Relaxed structures: I41/amd Sn(100) on P-421c Pd4S(100)

6 cells of Sn(100) on 4 of Pd4S(100), with [013] along [001]; the film is strained by +4.5% and −1.3% in the plane and −1.5% along its normal. The learned potential PET-MAD placed the film on the substrate, for up to three pairs of terminations. DFT then relaxed up to 6 Å on each side of the interface, with the rest of the substrate held and the rest of the film rigid, and the same atoms of each slab alone.

The interface (Pd80S20Sn48), relaxed in r2SCAN+rVV10:
148
Lattice="0 11.1986 0 -10.2712 -5.5993 0 0 0 35.84" pbc="T T F"
S -7.556 -2.557 6.847
S -7.556 3.042 6.847
S -2.421 3.042 6.847
S -2.421 8.642 6.847
Pd -6.398 -0.725 7.727
Pd -6.398 4.874 7.727
Pd -1.263 4.874 7.727
Pd -1.263 10.473 7.727
Pd -5.787 2.087 7.946
Pd -0.651 2.087 7.946
Pd -5.787 7.686 7.946
Pd -0.651 7.686 7.946
Pd -8.35 -4.374 8.125
Pd -8.35 1.225 8.125
Pd -3.215 1.225 8.125
Pd -3.215 6.825 8.125
Pd -8.965 -1.591 8.398
Pd -3.829 -1.591 8.398
Pd -8.965 4.008 8.398
Pd -3.829 4.008 8.398
S -10.12 -5.323 9.264
S -10.12 0.277 9.264
S -4.984 0.277 9.264
S -4.984 5.876 9.264
Pd -6.728 -1.941 10.1
Pd -6.728 3.659 10.1
Pd -1.593 3.659 10.1
Pd -1.593 9.258 10.1
Pd -6.88 0.851 10.532
Pd -1.744 0.851 10.532
Pd -6.88 6.45 10.532
Pd -1.744 6.45 10.532
Pd -9.473 -3.489 10.685
Pd -9.473 2.11 10.685
Pd -4.337 2.11 10.685
Pd -4.337 7.71 10.685
Pd -9.195 -0.752 11.116
Pd -4.059 -0.752 11.116
Pd -9.195 4.847 11.116
Pd -4.059 4.847 11.116
S -7.68 -2.793 11.958
S -7.68 2.806 11.958
S -2.545 2.806 11.958
S -2.545 8.405 11.958
Pd -6.328 -0.882 12.648
Pd -6.328 4.717 12.648
Pd -1.192 4.717 12.648
Pd -1.192 10.317 12.648
Pd -5.893 1.918 13.082
Pd -0.757 1.918 13.082
Pd -5.893 7.517 13.082
Pd -0.757 7.517 13.082
Pd -8.461 0.882 13.266
Pd -3.325 0.882 13.266
Pd -8.461 6.481 13.266
Pd -3.325 6.481 13.266
Pd -8.908 -1.887 13.683
Pd -3.774 -1.88 13.687
Pd -8.913 3.718 13.674
Pd -3.771 3.715 13.678
S -5.138 -0.005 14.47
S -5.151 5.611 14.456
S -0.021 5.582 14.464
S -0.018 11.18 14.467
Pd -6.506 -1.901 15.211
Pd -6.519 3.684 15.186
Pd -1.387 3.677 15.205
Pd -1.407 9.265 15.205
Pd -1.845 0.855 15.647
Pd -6.954 0.858 15.675
Pd -6.969 6.453 15.662
Pd -1.853 6.455 15.656
Pd -9.549 -3.708 15.789
Pd -9.552 1.893 15.763
Pd -4.396 1.919 15.811
Pd -4.4 7.529 15.802
Pd -9.108 -0.874 16.315
Pd -9.121 4.683 16.315
Pd -4.027 4.726 16.296
Pd -4.015 -0.866 16.35
S -7.764 -2.784 16.912
S -7.758 2.783 16.903
S -2.61 2.811 16.981
S -2.625 8.408 17.006
Pd -1.222 4.632 17.806
Pd -1.264 10.249 17.782
Pd -6.497 -0.934 17.942
Pd -6.549 4.61 17.88
Pd -0.767 1.762 18.12
Pd -5.87 7.386 18.143
Pd -0.751 7.378 18.104
Pd -5.825 1.865 18.169
Pd -8.496 -4.62 18.427
Pd -3.327 0.925 18.547
Pd -8.47 1.022 18.46
Pd -3.35 6.539 18.5
Pd -9.019 -1.892 18.9
Pd -3.88 3.811 18.858
Pd -3.952 -1.854 18.951
Pd -9.132 3.857 19.001
Sn -5.321 0.079 20.142
Sn -5.428 5.528 20.098
Sn -6.802 -2.628 20.271
Sn -1.85 -0.529 20.276
Sn -7.08 2.737 20.293
Sn -1.819 5.204 20.289
Sn -0.12 2.311 20.644
Sn -0.346 8.082 20.622
Sn -9.078 -0.112 20.745
Sn -3.095 2.371 20.834
Sn -8.503 5.596 20.869
Sn -3.416 7.791 20.979
Sn -5.133 5.657 23.149
Sn -5.462 -0.434 23.17
Sn -6.983 -3.177 23.312
Sn -1.564 0.174 23.282
Sn -6.675 2.996 23.328
Sn -2.096 4.991 23.395
Sn -9.954 -2.575 23.542
Sn -8.383 0.197 23.563
Sn -3.783 2.207 23.625
Sn -0.357 7.752 23.566
Sn -9.02 4.821 23.685
Sn -3.19 8.864 23.714
Sn -6.616 -2.484 26.431
Sn -8.948 -0.663 26.431
Sn -2.101 -0.663 26.431
Sn -4.904 0.316 26.431
Sn -7.236 2.137 26.431
Sn -0.389 2.137 26.431
Sn -10.04 3.116 26.431
Sn -3.192 3.116 26.431
Sn -5.524 4.936 26.431
Sn -8.328 5.915 26.431
Sn -1.48 5.915 26.431
Sn -3.812 7.736 26.431
Sn -7.4 -3.777 29.093
Sn -9.851 -2.156 29.094
Sn -5.689 -0.978 29.093
Sn -8.139 0.644 29.094
Sn -1.291 0.644 29.094
Sn -3.977 1.822 29.093
Sn -6.427 3.444 29.094
Sn -9.112 4.622 29.093
Sn -2.265 4.622 29.093
Sn -4.715 6.243 29.094
Sn -0.553 7.421 29.093
Sn -3.003 9.043 29.094

The strained slab of I41/amd Sn(100) alone (Sn48), relaxed in r2SCAN+rVV10:
48
Lattice="0 11.1986 0 -10.2712 -5.5993 0 0 0 21.6" pbc="T T F"
Sn -6.332 -1.953 6.533
Sn -9.225 -1.184 6.528
Sn -2.375 -1.185 6.529
Sn -4.616 0.846 6.535
Sn -7.507 1.617 6.528
Sn -0.658 1.615 6.526
Sn -9.755 3.643 6.534
Sn -2.902 3.643 6.534
Sn -5.795 4.413 6.528
Sn -8.037 6.443 6.537
Sn -1.193 6.448 6.533
Sn -4.086 7.217 6.526
Sn -7.118 -3.272 9.231
Sn -10.134 -2.648 9.22
Sn -5.408 -0.475 9.232
Sn -8.421 0.152 9.22
Sn -1.573 0.153 9.22
Sn -3.694 2.326 9.23
Sn -6.709 2.952 9.221
Sn -8.831 5.124 9.231
Sn -1.983 5.126 9.23
Sn -4.997 5.752 9.22
Sn -0.272 7.925 9.232
Sn -3.287 8.551 9.221
Sn -6.614 -2.481 12.262
Sn -8.947 -0.661 12.262
Sn -2.099 -0.661 12.262
Sn -4.903 0.319 12.262
Sn -7.235 2.139 12.262
Sn -0.387 2.139 12.262
Sn -10.038 3.118 12.262
Sn -3.191 3.118 12.262
Sn -5.523 4.939 12.262
Sn -8.326 5.918 12.262
Sn -1.479 5.918 12.262
Sn -3.811 7.738 12.262
Sn -7.399 -3.775 14.924
Sn -9.849 -2.153 14.925
Sn -5.687 -0.975 14.924
Sn -8.137 0.646 14.925
Sn -1.29 0.646 14.925
Sn -3.975 1.825 14.924
Sn -6.425 3.446 14.925
Sn -9.111 4.624 14.924
Sn -2.263 4.624 14.924
Sn -4.713 6.246 14.925
Sn -0.551 7.424 14.924
Sn -3.002 9.046 14.925

The interface (Pd80S20Sn48), relaxed in r2SCAN+rVV10:
148
Lattice="0 11.1986 0 -10.2712 -5.5993 0 0 0 35.84" pbc="T T F"
Pd -6.883 -0.535 6.903
Pd -1.748 -0.535 6.903
Pd -6.883 5.065 6.903
Pd -1.748 5.065 6.903
Pd -6.139 -3.15 7.304
Pd -6.139 2.45 7.304
Pd -1.003 2.45 7.304
Pd -1.003 8.049 7.304
Pd -9.311 -1.358 7.598
Pd -4.175 -1.358 7.598
Pd -9.311 4.241 7.598
Pd -4.175 4.241 7.598
Pd -8.602 -3.975 7.713
Pd -8.602 1.624 7.713
Pd -3.467 1.624 7.713
Pd -3.467 7.224 7.713
S -5.353 0.487 8.127
S -0.218 0.487 8.127
S -5.353 6.087 8.127
S -0.218 6.087 8.127
Pd -7.155 -1.64 9.322
Pd -7.155 3.959 9.322
Pd -2.02 3.959 9.322
Pd -2.02 9.558 9.322
Pd -6.916 1.111 9.8
Pd -1.78 1.111 9.8
Pd -6.916 6.71 9.8
Pd -1.78 6.71 9.8
Pd -9.715 -2.763 10.074
Pd -9.469 -0.005 10.138
Pd -4.334 -0.005 10.138
Pd -9.715 2.837 10.074
Pd -4.579 2.837 10.074
Pd -9.469 5.594 10.138
Pd -4.334 5.594 10.138
Pd -4.579 8.436 10.074
S -7.715 -2.78 11.197
S -7.715 2.82 11.197
S -2.579 2.82 11.197
S -2.579 8.419 11.197
Pd -6.328 -0.882 11.875
Pd -6.328 4.717 11.875
Pd -1.192 4.717 11.875
Pd -1.192 10.317 11.875
Pd -5.893 1.918 12.31
Pd -0.757 1.918 12.31
Pd -5.893 7.517 12.31
Pd -0.757 7.517 12.31
Pd -8.461 0.882 12.494
Pd -3.325 0.882 12.494
Pd -8.461 6.481 12.494
Pd -3.325 6.481 12.494
Pd -8.895 -1.918 12.928
Pd -3.76 -1.918 12.928
Pd -8.895 3.682 12.928
Pd -3.76 3.682 12.928
S -5.182 5.606 13.64
S -10.251 -0.001 13.709
S -5.16 0.004 13.693
S -10.235 5.575 13.708
Pd -6.475 -1.895 14.447
Pd -1.326 3.684 14.39
Pd -1.349 9.297 14.427
Pd -6.517 3.707 14.48
Pd -1.823 6.495 14.816
Pd -1.833 0.804 14.89
Pd -6.949 6.481 14.93
Pd -9.523 -3.738 15.03
Pd -6.954 0.841 14.985
Pd -9.524 1.879 15.04
Pd -4.444 1.891 15.039
Pd -4.388 7.46 15.059
Pd -3.928 4.678 15.469
Pd -9.12 -0.956 15.589
Pd -4.02 -0.904 15.603
Pd -9.088 4.639 15.606
S -2.554 2.722 16.035
S -2.61 8.489 16.141
S -7.667 -2.736 16.203
S -7.709 2.791 16.253
Pd -1.614 4.658 17.063
Pd -1.289 10.224 17.134
Pd -6.439 4.637 17.189
Pd -6.414 -0.945 17.263
Pd -0.93 7.385 17.344
Pd -0.729 2.052 17.404
S -4.4 5.711 17.466
Pd -5.785 7.566 17.537
Pd -8.533 1.027 17.63
Pd -3.281 1.103 17.588
Pd -5.903 1.964 17.628
Pd -8.397 6.595 17.568
Pd -8.9 -1.967 18.264
Pd -3.694 -1.873 18.366
Pd -9.028 3.723 18.443
S -0.063 5.428 18.513
S -10.267 -5.399 18.595
Pd -3.744 3.717 18.676
S -5.024 0.145 18.817
Pd -2.973 6.617 19.138
Sn -1.27 8.697 19.646
Sn -7.024 5.658 19.682
Sn -1.88 2.255 19.909
Sn -7.138 -1.033 20.09
Sn -8.327 1.763 20.241
Sn -5.085 7.883 20.236
Sn -5.669 2.986 20.337
Sn -3.002 -0.316 20.633
Sn -9.304 -3.16 20.677
Sn -0.678 6.06 21.043
Sn -3.294 4.802 21.061
Sn -9.438 4.721 21.227
Sn -4.967 1.907 23.12
Sn -5.535 -2.786 23.161
Sn -9.9 -1.214 23.322
Sn -7.147 -0.076 23.288
Sn -8.829 2.509 23.306
Sn -2.177 2.902 23.367
Sn -8.247 -3.927 23.509
Sn -3.22 -1.065 23.465
Sn -6.63 4.509 23.465
Sn -1.527 7.629 23.465
Sn -0.632 0.328 23.58
Sn -4.006 5.899 23.619
Sn -8.99 -2.761 26.266
Sn -6.658 -0.941 26.266
Sn -3.854 0.039 26.266
Sn -8.37 1.859 26.266
Sn -1.522 1.859 26.266
Sn -5.566 2.838 26.266
Sn -10.081 4.659 26.266
Sn -3.234 4.659 26.266
Sn -7.278 5.638 26.266
Sn -0.43 5.638 26.266
Sn -4.946 7.458 26.266
Sn -2.142 8.438 26.266
Sn -8.205 -4.055 28.927
Sn -5.755 -2.433 28.929
Sn -9.917 -1.255 28.927
Sn -3.07 -1.255 28.927
Sn -7.467 0.367 28.929
Sn -0.62 0.367 28.929
Sn -4.782 1.545 28.927
Sn -9.179 3.166 28.929
Sn -2.331 3.166 28.929
Sn -6.493 4.344 28.927
Sn -4.043 5.966 28.929
Sn -1.358 7.144 28.927
